Relaxed point defects in Hf2GaC (P63/mmc)

Each is one defect in a periodic cell, named by the atoms that it adds and removes. Nearby atoms may have rearranged, and its site needn't be the most stable one. Unless it was free, the lattice is the bulk crystal's, which may come from another functional.

One Ga vacancy (C18Ga17Hf36), relaxed in r2SCAN:
71
Lattice="-9.8359 0 0 4.9179 -8.5181 0 0 0 13.9287" pbc="T T T"
C -1.674 -8.497 0.002
C 1.629 -8.497 0.002
C -4.94 -2.839 0.002
C 4.896 -8.504 0.052
C -3.302 -5.665 0.051
C 3.256 -5.665 0.051
Hf -0.022 -7.558 1.231
Hf -6.58 -1.879 1.232
Hf -3.301 -1.879 1.232
Hf -3.269 -7.576 1.283
Hf 3.224 -7.576 1.282
Hf -4.941 -4.682 1.282
Hf -1.655 -4.714 1.256
Hf 1.61 -4.715 1.256
Hf -0.022 -1.887 1.256
Ga -1.522 -6.608 3.482
Ga 1.485 -6.614 3.482
Ga -0.024 -3.771 3.482
Ga -6.645 -3.659 3.482
Ga -3.238 -3.659 3.482
Ga -8.15 -1.047 3.482
Ga -1.727 -1.049 3.482
Ga -4.942 -0.933 3.482
Hf -3.269 -7.576 5.682
Hf -0.022 -7.558 5.733
Hf 3.224 -7.576 5.682
Hf -4.941 -4.682 5.682
Hf -1.655 -4.714 5.709
Hf 1.61 -4.715 5.708
Hf -6.58 -1.879 5.732
Hf -3.301 -1.879 5.732
Hf -0.022 -1.887 5.708
C 4.896 -8.504 6.913
C -3.302 -5.665 6.913
C 3.256 -5.665 6.913
C -1.674 -8.497 6.963
C 1.629 -8.497 6.963
C -0.023 -5.662 6.97
C -4.94 -2.839 6.963
C -1.659 -2.827 6.969
C 1.614 -2.827 6.969
Hf -4.941 -6.611 8.146
Hf -1.671 -6.605 8.199
Hf 1.626 -6.605 8.199
Hf -6.58 -3.782 8.199
Hf -3.301 -3.782 8.199
Hf -0.022 -3.772 8.21
Hf -8.228 -0.928 8.199
Hf -4.941 -0.933 8.214
Hf -1.652 -0.928 8.199
Ga -3.339 -7.537 10.447
Ga -0.023 -7.525 10.447
Ga 3.293 -7.537 10.447
Ga -4.941 -4.761 10.447
Ga -1.684 -4.731 10.447
Ga 1.639 -4.731 10.447
Ga -6.608 -1.895 10.447
Ga -3.273 -1.895 10.447
Ga -0.023 -1.853 10.447
Hf -4.941 -6.611 12.747
Hf -1.671 -6.605 12.694
Hf 1.626 -6.605 12.694
Hf -6.58 -3.782 12.694
Hf -3.301 -3.782 12.694
Hf -0.022 -3.772 12.683
Hf -8.228 -0.928 12.695
Hf -4.941 -0.933 12.679
Hf -1.652 -0.928 12.694
C -0.023 -5.662 13.923
C -1.659 -2.827 13.924
C 1.614 -2.827 13.924
